Relaxed structures: Sn2Sb2Te5

In Sn2Sb2Te5, every Sb atom was replaced by Sc or In. Each began in the structure of Sn2Sb2Te5, and the atoms and the lattice relaxed within its symmetry.

Sn2Sb2Te5 (P-3m1), relaxed in LDA (VASP):
{"group": "P-3m1", "cell": {"a": 4.327, "c": 17.072}, "sites": [["Sb", "2c", 0, 0, 0.3295], ["Sn", "2d", "1/3", "2/3", 0.1091], ["Te", "1a", 0, 0, 0], ["Te", "2d", "1/3", "2/3", 0.4264], ["Te", "2d", "1/3", "2/3", 0.7834]]}

Sn2Sc2Te5 (P-3m1), relaxed in rVV10 (our DFT code):
{"group": "P-3m1", "cell": {"a": 4.342, "c": 17.774}, "sites": [["Sc", "2c", 0, 0, 0.3277], ["Sn", "2d", "1/3", "2/3", 0.1099], ["Te", "1a", 0, 0, 0], ["Te", "2d", "1/3", "2/3", 0.4086], ["Te", "2d", "1/3", "2/3", 0.7771]]}

Sn2Sc2Te5 (P-3m1), relaxed in LDA (VASP):
{"group": "P-3m1", "cell": {"a": 4.199, "c": 17.254}, "sites": [["Sc", "2c", 0, 0, 0.3271], ["Sn", "2d", "1/3", "2/3", 0.1099], ["Te", "1a", 0, 0, 0], ["Te", "2d", "1/3", "2/3", 0.4106], ["Te", "2d", "1/3", "2/3", 0.7775]]}

Sn2In2Te5 (P-3m1), relaxed in rVV10 (our DFT code):
{"group": "P-3m1", "cell": {"a": 4.452, "c": 17.342}, "sites": [["In", "2c", 0, 0, 0.3345], ["Sn", "2d", "1/3", "2/3", 0.111], ["Te", "1a", 0, 0, 0], ["Te", "2d", "1/3", "2/3", 0.4194], ["Te", "2d", "1/3", "2/3", 0.7823]]}

Sn2In2Te5 (P-3m1), relaxed in LDA (VASP):
{"group": "P-3m1", "cell": {"a": 4.303, "c": 16.734}, "sites": [["In", "2c", 0, 0, 0.3339], ["Sn", "2d", "1/3", "2/3", 0.111], ["Te", "1a", 0, 0, 0], ["Te", "2d", "1/3", "2/3", 0.4204], ["Te", "2d", "1/3", "2/3", 0.7818]]}
